Relaxed structures from a DFT study of Fe on Hf's site in free-standing monolayer 1T-HfS2

They can include metastable forms and reference structures, such as a clean host or a free molecule. Learned potentials proposed many of the starting structures, and made any amorphous part.

A slab (FeHf35S72, charge -1, net moment 5 μB), relaxed in rev-vdW-DF2:
108
Lattice="21.7761 0 0 -10.888 18.8586 0 0 0 19" pbc="T T F"
S 5.434 1.038 8.042
S 9.071 1.039 8.046
S 12.705 1.039 8.047
S 16.341 1.037 8.042
S 0.001 4.194 8.049
S 3.615 4.188 8.042
S 7.256 4.19 8.031
S 10.888 4.188 8.032
S 14.52 4.189 8.031
S 18.16 4.187 8.041
S 5.435 7.337 8.047
S 9.071 7.336 8.032
S 12.705 7.336 8.032
S 16.341 7.336 8.046
S 7.252 10.484 8.048
S 10.888 10.48 8.032
S 14.523 10.484 8.046
S 9.069 13.634 8.043
S 12.706 13.634 8.043
S 1.774 1.024 8.065
S 20.003 1.023 8.065
S -1.806 7.334 8.062
S 1.806 7.335 8.064
S -3.623 10.481 8.062
S 0.001 10.478 8.072
S 3.623 10.481 8.065
S -5.44 13.628 8.063
S -1.814 13.62 8.071
S 1.815 13.62 8.073
S 5.439 13.628 8.066
S -7.256 16.762 8.05
S -3.634 16.755 8.063
S 0.001 16.755 8.064
S 3.634 16.755 8.065
S 7.256 16.761 8.05
S 10.888 16.81 8.066
Hf 3.558 0 9.498
Hf 7.231 0 9.498
Hf 10.888 0 9.499
Hf 14.546 0 9.499
Hf 18.217 0.001 9.496
Hf -1.78 3.082 9.496
Hf 1.778 3.083 9.497
Hf 5.422 3.13 9.47
Hf 9.066 3.138 9.479
Hf 12.709 3.138 9.48
Hf 16.352 3.132 9.47
Hf -3.615 6.262 9.498
Hf 0 6.261 9.526
Hf 3.616 6.262 9.499
Hf 7.25 6.282 9.48
Hf 10.888 6.286 9.477
Hf 14.525 6.284 9.479
Hf -5.444 9.429 9.498
Hf -1.816 9.42 9.518
Hf 1.816 9.42 9.52
Hf 5.444 9.429 9.502
Hf 9.072 9.437 9.48
Hf 12.704 9.439 9.48
Hf -7.272 12.596 9.499
Hf -3.638 12.576 9.518
Hf 0 12.572 9.523
Hf 3.638 12.575 9.522
Hf 7.273 12.596 9.5
Hf 10.887 12.597 9.471
Hf -5.466 15.728 9.526
Hf -1.822 15.721 9.519
Hf 1.822 15.721 9.521
Hf 5.465 15.728 9.529
Hf -9.109 15.775 9.498
Hf 9.107 15.778 9.499
Fe -10.887 18.856 9.494
S 0 2.047 10.927
S 3.631 2.097 10.945
S 7.253 2.103 10.934
S 10.888 2.104 10.936
S 14.523 2.104 10.934
S 18.146 2.097 10.945
S 5.448 5.23 10.934
S 9.073 5.238 10.927
S 12.703 5.239 10.927
S 16.328 5.23 10.934
S 7.266 8.377 10.937
S 10.888 8.381 10.928
S 14.511 8.377 10.935
S 9.083 11.525 10.935
S 12.694 11.525 10.934
S 10.888 14.666 10.947
S -9.116 17.836 10.928
S 9.115 17.836 10.928
S -1.818 5.223 10.953
S 1.818 5.223 10.954
S -3.636 8.374 10.951
S -0.001 8.377 10.967
S 3.636 8.374 10.953
S -5.453 11.523 10.951
S -1.818 11.522 10.966
S 1.817 11.523 10.968
S 5.454 11.523 10.954
S -7.273 14.672 10.954
S -3.633 14.669 10.966
S 0 14.671 10.967
S 3.633 14.67 10.969
S 7.273 14.672 10.956
S -5.455 17.822 10.954
S -1.818 17.821 10.952
S 1.818 17.821 10.953
S 5.455 17.822 10.955

A slab (FeHf35S72, charge -2, net moment 4 μB), relaxed in rev-vdW-DF2:
108
Lattice="21.7761 0 0 -10.888 18.8586 0 0 0 19" pbc="T T F"
S 1.803 1.039 8.016
S 5.446 1.037 8.025
S 9.075 1.036 8.042
S 12.707 1.036 8.05
S 3.611 4.192 8.037
S 7.256 4.19 8.02
S 10.888 4.187 8.027
S 14.52 4.188 8.033
S 5.43 7.34 8.044
S 9.069 7.336 8.023
S 12.706 7.335 8.027
S 16.343 7.337 8.049
S 7.247 10.487 8.045
S 10.887 10.48 8.021
S 14.528 10.481 8.042
S 9.064 13.638 8.04
S 12.712 13.622 8.027
S -7.243 16.754 8.027
S 10.894 16.779 8.036
S 16.344 1.035 8.059
S 19.988 1.036 8.082
S -0.011 4.193 8.058
S 18.159 4.189 8.057
S -1.803 7.333 8.074
S 1.799 7.335 8.07
S -3.618 10.479 8.067
S 0.002 10.476 8.083
S 3.618 10.484 8.069
S -5.432 13.624 8.06
S -1.809 13.617 8.077
S 1.816 13.619 8.083
S 5.436 13.636 8.072
S -3.627 16.751 8.06
S 0.004 16.752 8.067
S 3.637 16.753 8.076
S 7.254 16.774 8.063
Fe -0.001 0.001 9.499
Hf 3.53 0.004 9.464
Hf 7.219 0 9.493
Hf 10.888 0 9.501
Hf 14.557 0.001 9.508
Hf 1.752 3.029 9.495
Hf -1.768 3.061 9.531
Hf 5.405 3.126 9.45
Hf 9.059 3.136 9.471
Hf 12.71 3.136 9.478
Hf 16.361 3.128 9.476
Hf 0.004 6.242 9.546
Hf 3.603 6.242 9.5
Hf -3.61 6.254 9.507
Hf 7.241 6.284 9.467
Hf 10.884 6.288 9.468
Hf 14.526 6.284 9.478
Hf -5.444 9.43 9.5
Hf -1.813 9.414 9.53
Hf 1.82 9.412 9.533
Hf 5.444 9.43 9.5
Hf 9.068 9.447 9.467
Hf 12.701 9.446 9.47
Hf -7.278 12.606 9.494
Hf -3.639 12.576 9.523
Hf 0.004 12.57 9.533
Hf 3.647 12.574 9.533
Hf 7.286 12.617 9.501
Hf 10.883 12.617 9.455
Hf -5.474 15.733 9.524
Hf -1.823 15.722 9.523
Hf 1.828 15.723 9.53
Hf 5.482 15.732 9.55
Hf -9.121 15.797 9.47
Hf 9.135 15.832 9.505
Hf 7.356 18.856 9.536
S 3.633 2.085 10.937
S 7.25 2.105 10.924
S 10.883 2.107 10.934
S 14.514 2.108 10.941
S 5.451 5.224 10.928
S 9.071 5.24 10.918
S 12.697 5.242 10.923
S 16.32 5.235 10.941
S 7.27 8.375 10.931
S 10.886 8.382 10.918
S 14.505 8.379 10.933
S 9.089 11.525 10.93
S 12.691 11.525 10.926
S -7.272 14.67 10.944
S 10.899 14.666 10.942
S -9.102 17.823 10.917
S -5.457 17.824 10.941
S -0.006 2.08 10.964
S 18.131 2.104 10.974
S -1.825 5.238 10.974
S 1.824 5.22 10.96
S -3.641 8.378 10.959
S 0 8.379 10.979
S 3.641 8.372 10.956
S -5.456 11.522 10.952
S -1.819 11.524 10.974
S 1.819 11.523 10.978
S 5.458 11.519 10.956
S -3.633 14.67 10.967
S -0.001 14.672 10.974
S 3.632 14.67 10.98
S 7.277 14.667 10.963
S -1.82 17.823 10.951
S 1.813 17.823 10.959
S 5.442 17.822 10.975
S 9.084 17.821 10.984
